Relaxed structures from a DFT study of the reaction Si-Si + H2O → Si-OH + H-Si of one molecule with one Si-Si bond in amorphous SiOₓ with x = 1.75 (modelled as Si40O70)

They can include metastable forms, forms that only their symmetry keeps from distorting, and reference structures, such as a clean host or a free molecule. Many lattices were held, and may come from another functional. Learned potentials proposed many of the starting structures, and made any amorphous part.

A cell of the film with the gas or its products, at a minimum along the reaction's path (2 H, 71 O and 40 Si atoms), relaxed in r2SCAN+rVV10:
113
Lattice="11.6519 -0.2501 0.1872 -0.25 11.7529 0.1363 0.1864 0.1357 11.909" pbc="T T T"
O 5.418 3.202 0.191
O 11.544 2.821 0.509
Si 6.461 8.633 0.721
O 2.23 7.244 0.99
O 7.887 3.946 1.119
Si 11.302 4.325 1.101
O 7.943 8.544 1.367
Si 2.913 1.793 1.537
Si 9.161 4.659 1.869
O 3.162 3.345 1.997
O 5.432 8.352 1.952
O 1.469 1.244 2.097
O 8.99 6.261 2.095
O 0.416 4.831 2.314
O 4.25 10.605 2.325
Si 2.216 8.033 2.43
Si 8.823 7.82 2.506
O 1.14 9.253 2.506
O 10.199 8.66 2.586
Si 4.418 0.398 2.676
Si 4.277 9.062 2.848
O 5.909 1.051 2.875
O 9.331 3.922 3.306
Si 0.503 0.934 3.39
Si 3.168 4.067 3.453
O 1.701 6.924 3.505
Si 11.398 9.31 3.461
O 10.925 1.746 3.573
Si 1.294 5.346 3.562
O 11.299 10.923 3.618
O 4.563 4.887 3.669
O 8.33 1.579 3.81
O 8.114 7.901 3.96
Si 6.752 1.593 4.146
Si 9.61 2.539 4.082
O 3.74 0.312 4.152
O 4.658 9.004 4.439
O 3.149 2.894 4.542
O 6.882 5.629 4.536
O 6.295 3.08 4.598
O 1.337 1.137 4.775
Si 5.699 4.557 4.786
O 0.372 5.155 4.903
O 11.363 8.53 4.887
Si 2.947 1.369 5.104
Si 7.277 7.099 5.093
O 6.514 0.612 5.417
O 9.735 2.945 5.649
Si 5.378 8.304 5.727
O 2.539 5.537 6.191
H 3.797 1.627 6.27
O 5.067 4.769 6.282
Si 0.937 5.587 6.362
O 8.215 6.855 6.404
O 4.347 7.303 6.468
Si 11.211 8.203 6.463
H 3.195 10.882 6.486
O 2.402 11.424 6.619
O 0.399 7.09 6.703
Si 7.104 0.524 6.926
Si 3.964 5.798 6.888
O 5.65 9.42 6.889
O 8.65 1 6.977
O 0.075 9.843 6.987
Si 9.536 2.331 7.121
Si 9.067 7.907 7.334
O 8.256 9.341 7.341
O 0.612 4.448 7.478
O 1.911 1.974 7.61
Si 6.87 10.096 7.731
O 10.963 1.944 7.776
Si 2.501 0.482 7.919
O 6.201 1.485 7.891
Si 0.672 2.933 8.059
O 8.761 3.344 8.118
O 3.787 5.652 8.482
Si -0.045 10.405 8.488
O 3.903 0.457 8.69
O 1.172 11.386 8.891
Si 5.205 1.307 9.149
O 10.246 10.966 9.073
O -0.033 9.076 9.403
O 6.64 10.014 9.355
O 9.406 5.466 9.451
Si 8.877 6.994 9.478
Si 8.878 3.954 9.605
O 4.695 2.725 9.698
O 0.761 2.989 9.675
O 7.279 7.045 9.771
Si 3.603 6.073 10.03
O 5.967 0.492 10.325
O 2.229 6.899 10.3
O 7.475 3.908 10.401
O 4.781 7.095 10.447
O 9.919 3.146 10.518
Si 6.777 11.038 10.624
Si 9.861 11.348 10.62
O 8.279 11.654 10.673
O 9.599 7.674 10.774
O 3.617 4.724 10.943
O 10.966 0.835 11.04
Si 11.276 2.409 10.969
Si 10.858 8.651 11.012
Si 6.277 7.119 11.056
Si 4.258 3.25 11.17
O 10.298 10.076 11.534
Si 1.391 7.073 11.678
O 3.244 2.141 11.821
O 0.513 5.725 11.764
O 0.329 8.289 11.781
Si 6.927 4.249 11.896
O 6.489 5.796 11.968
O 6.462 10.254 11.992

A cell of the film after the reaction (2 H, 71 O and 40 Si atoms), relaxed in r2SCAN+rVV10:
113
Lattice="11.6519 -0.2501 0.1872 -0.25 11.7529 0.1363 0.1864 0.1357 11.909" pbc="T T T"
O 5.366 3.092 0.173
O 11.464 2.743 0.51
Si 6.414 8.532 0.715
O 2.192 7.142 0.995
O 7.845 3.812 1.065
Si 11.244 4.242 1.12
O 7.901 8.463 1.357
Si 2.841 1.665 1.522
Si 9.087 4.543 1.845
O 5.389 8.222 1.939
O 1.375 1.112 2.013
O 3.086 3.195 2.046
O 8.871 6.138 2.058
O 0.358 4.725 2.337
O 4.226 10.479 2.299
Si 2.189 7.912 2.445
Si 8.752 7.693 2.488
O 1.101 9.124 2.513
O 10.163 8.473 2.58
Si 4.331 0.261 2.67
Si 4.25 8.945 2.848
O 5.797 0.958 2.903
Si 0.4 0.813 3.296
O 9.234 3.808 3.285
Si 11.341 9.19 3.425
O 10.826 1.629 3.483
Si 3.087 3.874 3.526
O 1.691 6.788 3.512
O 11.191 10.801 3.513
Si 1.244 5.218 3.591
O 4.482 4.703 3.731
O 8.244 1.453 3.779
O 8.042 7.776 3.94
Si 9.525 2.413 4.038
O 3.615 0.117 4.117
Si 6.675 1.469 4.16
O 4.654 8.891 4.43
O 3.056 2.685 4.598
O 6.815 5.505 4.568
O 1.213 0.983 4.688
O 6.257 2.951 4.659
Si 5.642 4.422 4.831
O 0.297 5.097 4.927
O 11.33 8.494 4.898
Si 2.83 1.125 5.123
Si 7.228 6.982 5.097
O 6.473 0.469 5.42
O 9.684 2.806 5.605
Si 5.335 8.19 5.734
O 2.479 5.412 6.211
H 3.734 1.403 6.27
O 5.015 4.647 6.327
Si 0.88 5.531 6.377
O 8.219 6.771 6.38
O 4.283 7.185 6.442
H 1.428 10.823 6.399
Si 11.186 8.15 6.468
O 2.179 11.447 6.541
O 0.397 7.059 6.704
Si 7.063 0.408 6.928
Si 3.908 5.69 6.896
O 5.64 9.266 6.915
O 8.613 0.885 6.976
O 0.081 9.822 6.979
Si 9.492 2.225 7.092
Si 9.04 7.822 7.336
O 8.243 9.257 7.353
O 0.501 4.437 7.518
O 1.89 2.026 7.633
O 10.932 1.875 7.747
Si 6.835 9.982 7.742
Si 2.432 0.504 7.869
O 6.176 1.392 7.887
Si 0.6 2.913 8.073
O 8.717 3.25 8.079
O 3.73 5.564 8.489
O 3.845 0.381 8.6
Si 11.554 10.131 8.689
O 1.103 11.396 8.85
Si 5.146 1.205 9.114
O 10.176 10.904 9.077
O 9.359 5.354 9.44
O 6.617 9.894 9.367
Si 8.847 6.887 9.469
Si 8.809 3.847 9.574
O 11.589 8.789 9.575
O 4.633 2.616 9.682
O 0.667 2.933 9.688
O 7.252 6.952 9.77
Si 3.559 5.978 10.037
O 5.876 0.363 10.294
O 7.394 3.813 10.35
O 2.184 6.798 10.309
O 4.743 6.997 10.444
O 9.82 3.024 10.509
Si 6.71 10.934 10.622
Si 9.787 11.268 10.632
O 9.596 7.566 10.749
O 8.205 11.573 10.687
O 3.573 4.625 10.942
Si 11.191 2.325 10.978
Si 6.241 7.018 11.05
Si 10.828 8.573 10.997
O 10.903 0.744 11.056
Si 4.205 3.144 11.155
O 10.233 9.982 11.523
Si 1.349 6.987 11.686
O 3.185 2.05 11.812
O 0.45 5.655 11.792
O 0.311 8.226 11.759
Si 6.872 4.139 11.861
O 6.447 5.688 11.953
O 6.397 10.155 11.992

A cell of the film with the gas or its products, at a minimum along the reaction's path (2 H, 71 O and 40 Si atoms), relaxed in r2SCAN+rVV10:
113
Lattice="11.6519 -0.2501 0.1872 -0.25 11.7529 0.1363 0.1864 0.1357 11.909" pbc="T T T"
O 5.408 3.017 0.213
O 11.487 2.712 0.594
Si 6.363 8.443 0.688
O 2.13 7.071 0.978
O 7.766 3.748 1.182
O 7.895 8.125 1.192
Si 11.191 4.173 1.265
Si 2.777 1.533 1.618
Si 9.025 4.49 1.934
O 1.298 0.908 1.957
O 5.404 8.248 1.986
O 2.892 3.024 2.256
Si 2.15 7.823 2.432
O 4.169 10.438 2.426
O 0.349 4.657 2.45
O 8.796 6.012 2.484
Si 8.647 7.605 2.543
O 1.025 9.004 2.47
O 10.069 8.357 2.557
Si 4.255 0.193 2.853
Si 4.193 8.874 2.877
O 5.697 0.921 3.099
Si 0.264 0.653 3.196
O 9.164 3.674 3.344
O 10.745 1.512 3.399
Si 11.262 9.066 3.378
O 11.041 10.666 3.41
O 1.736 6.693 3.526
Si 2.969 3.725 3.718
Si 1.195 5.164 3.723
O 4.363 4.553 3.788
O 8.199 1.331 3.886
O 7.778 7.961 3.857
Si 9.491 2.296 4.068
O 3.544 0.013 4.323
Si 6.643 1.474 4.287
O 6.626 5.605 4.461
O 4.466 8.75 4.48
O 1.051 0.788 4.617
O 6.312 3.005 4.688
O 3.025 2.544 4.845
Si 5.59 4.429 4.834
O 11.289 8.4 4.85
O 0.227 5.165 5.044
Si 7.086 7.055 5.025
Si 2.572 1.002 5.166
O 6.435 0.582 5.619
O 9.778 2.685 5.618
Si 5.227 8.192 5.811
O 2.438 5.473 6.241
O 8.199 6.769 6.172
O 4.982 4.647 6.338
Si 11.135 8.193 6.444
Si 0.842 5.634 6.475
O 4.295 7.177 6.668
O 0.385 7.164 6.774
O 5.528 9.387 6.871
O -0.015 9.858 6.903
O 8.766 0.804 7.027
Si 3.87 5.653 6.964
Si 7.179 0.453 7.056
Si 9.639 2.162 7.134
Si 8.951 7.836 7.163
O 8.137 9.265 7.168
Si 2.599 0.924 7.468
O 11.127 1.943 7.745
O 2.126 2.482 7.692
O 0.456 4.622 7.683
Si 6.782 9.99 7.707
O 6.439 1.485 8.084
O 8.833 3.132 8.148
O 3.993 0.56 8.212
Si 0.701 3.085 8.159
Si 0.071 10.619 8.319
O 1.221 11.726 8.264
O 3.651 5.365 8.53
O 10.313 11.031 9.008
Si 5.208 1.19 9.088
O 9.287 5.409 9.166
Si 8.82 6.952 9.264
O 6.613 9.766 9.327
O 0.42 9.501 9.441
Si 8.852 3.909 9.563
O 4.635 2.519 9.77
O 0.728 2.963 9.772
O 7.311 7.014 9.86
Si 3.516 5.824 10.067
O 5.775 0.175 10.232
O 9.879 7.81 10.16
O 2.121 6.613 10.333
O 7.457 3.809 10.382
O 4.712 6.873 10.359
Si 9.795 11.317 10.536
O 8.187 11.515 10.536
O 9.944 3.303 10.58
Si 6.705 10.832 10.561
Si 11.035 8.755 10.768
O 10.769 0.856 11.02
Si 11.203 2.405 11.022
O 3.566 4.515 11.029
Si 6.18 6.95 11.029
Si 4.229 3.046 11.241
O 10.276 10.034 11.424
H 10.118 5.971 11.571
O 0.279 8.181 11.617
Si 1.28 6.914 11.681
O 9.181 5.897 11.823
O 3.229 1.962 11.94
Si 6.895 4.101 11.892
O 6.376 5.628 11.945
O 0.295 5.653 11.911
O 6.491 10.084 11.976
H 8.897 6.795 12.07

A cell of the film after the reaction (2 H, 71 O and 40 Si atoms), relaxed in r2SCAN+rVV10:
113
Lattice="11.6519 -0.2501 0.1872 -0.25 11.7529 0.1363 0.1864 0.1357 11.909" pbc="T T T"
O 0.982 5.361 0.214
O 11.115 2.991 0.509
Si 6.328 8.505 0.711
O 2.414 7.481 0.828
O 7.324 3.657 1.312
Si 11.559 4.333 1.308
O 7.85 8.428 1.293
Si 2.716 1.549 1.567
H 10.624 5.409 1.615
Si 8.586 4.607 1.705
O 1.219 0.983 1.925
O 5.373 8.238 2.005
O 2.994 2.981 2.289
O 8.453 6.089 2.325
Si 2.201 7.896 2.397
O 4.21 10.462 2.442
Si 8.587 7.686 2.524
O 1.03 9.023 2.498
O 0.462 4.226 2.585
O 10.097 8.259 2.556
Si 4.189 0.216 2.817
O 9.369 3.712 2.814
Si 4.221 8.912 2.936
O 5.573 1.045 3.072
Si 0.208 0.667 3.167
O 1.674 6.582 3.207
O 10.659 1.479 3.368
Si 11.248 9.056 3.373
O 11.019 10.66 3.373
O 8.112 1.533 3.614
Si 3.067 3.693 3.747
Si 1.275 5.078 3.705
Si 9.444 2.431 3.814
O 4.456 4.531 3.802
O 7.886 7.977 3.956
Si 6.615 1.525 4.204
O 3.454 0.021 4.278
O 6.728 5.609 4.489
O 4.557 8.826 4.524
O 0.994 0.844 4.585
O 6.341 3.008 4.793
O 3.048 2.534 4.904
Si 5.667 4.455 4.865
O 11.268 8.442 4.869
O 0.309 5.216 5.025
Si 7.158 7.06 5.089
Si 2.509 1.001 5.169
O 9.577 2.941 5.367
O 6.532 0.515 5.467
Si 5.322 8.251 5.839
O 2.537 5.58 6.138
O 5.061 4.738 6.348
O 8.207 6.751 6.295
Si 0.949 5.71 6.438
Si 11.156 8.21 6.462
O 0.499 7.238 6.74
O 4.359 7.278 6.705
Si 7.211 0.497 6.947
O 8.753 0.996 6.873
Si 9.505 2.429 6.917
Si 3.935 5.745 6.923
O 5.672 9.441 6.882
O -0.094 9.892 6.949
Si 9.025 7.789 7.265
O 8.272 9.252 7.269
Si 2.503 0.86 7.494
O 10.998 2.236 7.53
O 0.604 4.732 7.678
Si 6.925 10.044 7.719
O 1.982 2.397 7.755
O 6.356 1.489 7.935
O 8.628 3.361 7.93
Si 0.604 3.166 8.122
O 3.948 0.505 8.152
Si 0.007 10.559 8.414
O 1.213 11.611 8.368
O 3.669 5.411 8.46
Si 5.164 1.184 8.992
O 10.315 11.06 9.158
O 6.722 9.849 9.331
O 9.298 5.318 9.383
Si 8.845 6.871 9.388
Si 8.667 3.829 9.497
O 0.255 9.329 9.453
O 4.491 2.478 9.665
O 0.491 3.052 9.736
O 7.309 6.963 9.882
Si 3.55 5.901 9.978
O 5.831 0.255 10.157
O 2.211 6.791 10.216
O 9.609 2.82 10.315
O 7.272 3.787 10.34
O 4.754 6.921 10.31
O 9.777 7.63 10.483
Si 6.72 10.887 10.589
Si 9.841 11.29 10.715
O 8.229 11.495 10.743
O 3.518 4.559 10.89
Si 10.988 8.617 10.898
Si 10.998 2.403 11.001
Si 4.051 3.046 11.112
Si 6.185 6.963 11.057
O 10.864 0.802 11.23
O 10.33 9.96 11.537
Si 1.549 6.995 11.674
O 0.267 7.981 11.676
Si 6.67 4.049 11.849
O 3.013 2.041 11.875
O 6.268 5.609 11.939
H 9.706 5.84 11.852
O 6.316 10.111 11.944
O 5.383 3.097 12.026
O 9.237 5.017 12.047

A cell of the film with the gas or its products, at a minimum along the reaction's path (2 H, 71 O and 40 Si atoms), relaxed in r2SCAN+rVV10:
113
Lattice="11.7108 -0.0934 -0.024 -0.0935 11.9076 -0.0671 -0.0239 -0.0672 11.7924" pbc="T T T"
Si 10.605 4.714 -0.009
Si 7.938 6.181 -0.001
O 1.374 8.298 0.319
O 9.087 5.108 0.362
O 11.53 5.992 0.388
Si 8.313 0.19 0.521
O 4.454 3.997 0.49
Si 6.09 4.043 0.508
O 6.514 5.597 0.478
O 2.478 5.826 0.461
O 0.099 1.072 0.563
O 8.199 7.582 0.733
O 10.603 9.929 0.704
Si 6.045 10.04 0.826
O 6.706 11.533 0.751
O 11.025 3.464 0.879
Si 0.101 2.332 1.551
O 4.588 10.026 1.576
H 4.592 2 1.832
O 1.655 2.669 1.799
O 8.845 0.797 1.93
O 6.69 3.379 1.87
Si 7.594 8.587 1.854
Si 10.404 9.794 2.323
O 8.876 9.295 2.56
O 4.777 2.061 2.779
H 3.503 4.001 2.802
O 11.067 1.846 2.908
O 2.512 8.841 2.907
O 11.527 8.788 2.887
O 6.808 7.756 3.003
Si 3.78 9.865 2.98
Si 2.324 3.256 3.144
O 10.514 11.205 3.117
Si 9.896 0.76 3.17
Si 5.792 3.279 3.239
O 3.182 11.327 3.36
O 5.417 4.843 3.536
O 1.346 4.447 3.669
Si 1.15 8.551 3.764
O 4.848 9.236 4.042
O 2.514 2.015 4.187
O 1.039 7.006 4.251
Si 5.936 8.044 4.347
O 9.137 1.162 4.537
Si 3.187 0.589 4.563
O 6.264 2.762 4.697
Si 1.79 5.639 4.67
Si 4.983 5.891 4.717
O 3.369 5.985 4.665
O 4.695 0.693 5.119
O 1.176 9.506 5.062
O 6.963 8.634 5.488
O 2.213 0.013 5.738
Si 5.968 1.492 5.707
Si 8.186 0.759 5.798
O 8.226 11.036 5.769
O 1.448 4.978 6.098
O 5.442 5.26 6.14
Si 1.887 10.411 6.182
Si 7.244 9.929 6.423
O 3.325 9.749 6.575
O 5.823 10.663 6.664
O 8.693 1.552 7.155
O 5.444 1.856 7.238
O 7.311 3.834 7.391
Si 6.326 5.112 7.469
Si 4.51 10.291 7.521
O 0.959 10.405 7.5
O 11.222 3.865 7.587
Si 1.041 4.485 7.574
O 7.223 6.452 7.668
O 0.986 7.745 7.756
O 7.862 9.605 7.871
O 10.439 9.079 7.986
Si 8.312 2.79 8.185
O 1.878 3.215 8.168
Si 0.313 9.14 8.266
O 4.046 11.656 8.252
O 9.679 5.766 8.385
O 3.213 6.462 8.501
Si 4.874 1.162 8.599
Si 1.578 6.456 8.566
O 4.931 9.164 8.586
Si 10.092 4.214 8.69
Si 8.414 6.716 8.749
Si 9.019 8.904 8.747
O 5.353 4.957 8.759
O 3.806 2.069 9.38
O 6.106 0.948 9.635
Si 2.267 2.497 9.568
Si 4.293 5.863 9.584
O 0.601 9.244 9.841
O 1.323 1.243 9.988
Si 7.245 2.012 10.127
O 1.17 6.563 10.119
Si 4.694 8.76 10.128
O 10.691 4.205 10.217
O 7.861 6.266 10.2
O 9.071 9.527 10.248
O 4.977 7.176 10.27
O 10.858 11.415 10.357
O 3.179 9.155 10.508
O 2.231 3.58 10.784
Si 0.612 0.24 11.05
O 6.583 3.24 10.965
Si 1.679 9.412 11.028
O 5.74 9.521 11.083
O 8.232 1.288 11.186
Si 9.764 10.588 11.269
Si 3.305 4.678 11.351
O 1.535 10.963 11.485
Si 1.194 6.658 11.725

A cell of the film after the reaction (2 H, 71 O and 40 Si atoms), relaxed in r2SCAN+rVV10:
113
Lattice="11.7108 -0.0934 -0.024 -0.0935 11.9076 -0.0671 -0.0239 -0.0672 11.7924" pbc="T T T"
Si 10.593 4.772 -0.046
Si 7.947 6.112 0.102
O 11.334 6.199 0.225
O 1.344 8.358 0.162
O 2.252 5.806 0.338
O 0.182 1.243 0.379
O 9.049 4.956 0.398
Si 8.268 0.16 0.496
O 4.296 4.093 0.461
Si 5.936 4.062 0.534
O 6.479 5.579 0.495
O 6.682 11.427 0.554
O 11.325 3.683 0.849
O 10.635 9.986 0.76
O 8.298 7.437 0.933
Si 6.22 9.904 0.872
Si 0.097 2.386 1.488
O 4.76 9.904 1.581
H 3.851 2.867 1.926
O 8.612 0.604 2.02
O 6.409 3.444 1.961
Si 7.76 8.533 1.999
O 1.554 2.522 2.154
Si 10.521 9.826 2.381
O 10.755 1.912 2.616
O 2.681 8.675 2.713
O 9.066 9.189 2.702
O 4.165 2.67 2.823
O 0.012 8.985 2.92
Si 3.874 9.765 2.917
Si 9.782 0.752 3.133
O 10.542 11.27 3.133
O 6.896 7.794 3.151
O 3.184 11.203 3.233
Si 5.458 3.536 3.293
O 5.195 5.11 3.604
Si 1.347 8.401 3.615
Si 1.763 2.898 3.728
O 2.357 4.417 3.7
O 1.133 6.813 3.913
O 4.877 9.274 4.112
H 0.472 2.974 4.416
Si 3.383 0.344 4.539
O 9.162 1.219 4.55
O 2.546 1.709 4.484
Si 6.006 8.131 4.467
O 6.015 2.897 4.667
Si 2.009 5.662 4.659
O 4.966 0.552 4.766
Si 4.968 6.092 4.888
O 1.604 9.173 4.999
O 3.384 6.387 5.101
Si 5.949 1.544 5.588
O 7.036 8.716 5.596
Si 8.175 0.876 5.801
O 8.154 11.154 5.807
O 2.62 11.539 5.753
O 1.279 4.946 5.918
O 5.478 5.294 6.192
Si 2.103 10.099 6.2
Si 7.247 10.028 6.519
O 5.771 10.645 6.761
O 3.356 9.408 6.975
O 5.268 1.722 7.085
O 8.677 1.606 7.189
O 0.859 10.312 7.2
O 7.231 3.804 7.442
Si 0.982 4.492 7.445
O 11.159 3.896 7.547
Si 6.286 5.104 7.549
O 0.892 7.709 7.611
Si 4.558 10.182 7.724
O 7.159 6.443 7.817
O 7.924 9.744 7.949
O 1.838 3.238 8.054
O 10.449 9.083 8.13
Si 8.291 2.824 8.236
Si 0.333 9.138 8.164
O 9.648 5.814 8.403
Si 1.52 6.458 8.437
O 3.156 6.478 8.425
O 4.035 11.56 8.388
Si 4.827 1.115 8.534
Si 10.06 4.257 8.676
O 5.252 4.889 8.777
Si 8.389 6.749 8.835
Si 9.004 8.938 8.833
O 5.17 9.14 8.78
O 3.766 2.073 9.263
Si 2.219 2.471 9.436
O 6.105 0.998 9.532
Si 4.153 5.803 9.537
O 0.945 9.359 9.623
O 1.298 1.176 9.777
O 1.049 6.592 9.973
Si 7.191 2.043 10.161
O 10.661 4.206 10.198
O 7.921 6.306 10.315
O 4.852 7.039 10.313
Si 4.817 8.643 10.266
O 9.074 9.499 10.358
O 10.881 11.37 10.353
O 2.132 3.477 10.722
O 3.386 9.256 10.686
Si 0.642 0.26 10.948
O 6.44 3.191 11.037
Si 1.819 9.491 10.963
O 8.181 1.318 11.225
O 6 9.114 11.233
Si 3.121 4.661 11.273
Si 9.79 10.605 11.313
O 1.574 11.022 11.447
Si 1.059 6.735 11.577

A cell of the film after the gas was taken out (70 O and 40 Si atoms), relaxed in r2SCAN+rVV10:
110
Lattice="11.7108 -0.0934 -0.024 -0.0935 11.9076 -0.0671 -0.0239 -0.0672 11.7924" pbc="T T T"
Si 10.589 4.713 0.071
O 1.17 8.44 0.084
Si 7.911 6.014 0.241
O 11.249 6.199 0.23
O 2.163 5.946 0.309
O 0.211 1.307 0.486
O 4.152 4.207 0.484
O 9.032 4.867 0.492
Si 8.385 0.329 0.602
Si 5.76 4.001 0.593
O 6.471 5.447 0.681
O 10.63 10.062 0.789
Si 6.3 9.984 0.928
O 6.873 11.509 0.905
O 11.357 3.713 1.052
O 8.267 7.337 1.075
Si 0.347 2.458 1.604
O 4.827 9.942 1.617
O 1.939 2.668 1.829
O 8.959 1.011 1.963
O 6 3.241 2.012
Si 7.751 8.522 2.048
Si 10.507 9.871 2.401
O 2.678 8.702 2.667
O 9.061 9.21 2.713
O 11.256 1.901 2.92
O 0.002 9.013 2.894
Si 3.868 9.796 2.898
Si 2.839 3.09 3.124
Si 10.008 0.897 3.207
O 6.859 7.877 3.235
O 3.169 11.234 3.183
O 10.529 11.295 3.181
Si 5.116 3.612 3.341
O 2.124 4.468 3.586
O 5.18 5.221 3.631
Si 1.342 8.445 3.583
O 1.112 6.873 3.927
O 2.666 1.827 4.148
O 4.811 9.344 4.149
Si 3.323 0.395 4.471
Si 5.939 8.217 4.527
O 9.226 1.297 4.578
Si 1.904 5.65 4.645
O 5.744 2.924 4.677
O 4.894 0.51 4.847
Si 4.913 6.167 4.939
O 1.604 9.26 4.938
O 3.305 6.274 5.174
Si 5.874 1.581 5.592
O 2.353 11.733 5.629
O 6.946 8.814 5.666
Si 8.163 0.969 5.783
O 8.118 11.245 5.848
O 1.132 4.906 5.859
Si 2.002 10.246 6.125
O 5.527 5.432 6.234
Si 7.233 10.114 6.588
O 3.315 9.631 6.861
O 5.784 10.769 6.894
O 5.256 1.792 7.109
O 0.744 10.358 7.122
O 8.611 1.705 7.19
Si 0.961 4.537 7.428
O 7.207 3.908 7.509
Si 6.291 5.227 7.614
O 0.886 7.763 7.573
O 11.14 3.992 7.666
Si 4.479 10.318 7.733
O 7.2 6.532 7.928
O 1.813 3.258 7.995
O 7.963 9.752 7.974
Si 0.354 9.19 8.159
Si 8.24 2.889 8.283
O 10.48 9.081 8.309
Si 1.515 6.527 8.427
O 3.913 11.691 8.372
O 3.14 6.675 8.544
Si 4.777 1.206 8.551
O 9.645 5.84 8.66
Si 10.047 4.264 8.823
O 5.221 5.043 8.816
O 4.979 9.249 8.813
Si 9.001 8.986 8.947
Si 8.375 6.785 9.028
O 3.757 2.205 9.288
Si 2.197 2.581 9.425
O 6.044 1.006 9.549
O 1.15 9.48 9.518
Si 4.171 5.981 9.617
O 1.31 1.287 9.849
O 0.895 6.632 9.921
Si 7.103 2.073 10.19
O 10.652 4.079 10.336
Si 4.814 8.796 10.344
O 4.941 7.188 10.39
O 9.026 9.652 10.43
O 10.905 11.47 10.398
O 7.823 6.286 10.464
O 2.064 3.674 10.625
O 3.392 9.293 10.909
Si 0.659 0.362 11.016
Si 1.811 9.566 10.979
O 6.28 3.158 11.086
O 8.114 1.373 11.242
O 6.029 9.422 11.192
Si 3.052 4.81 11.263
Si 9.804 10.731 11.364
Si 0.928 6.806 11.527
O 1.567 11.09 11.479
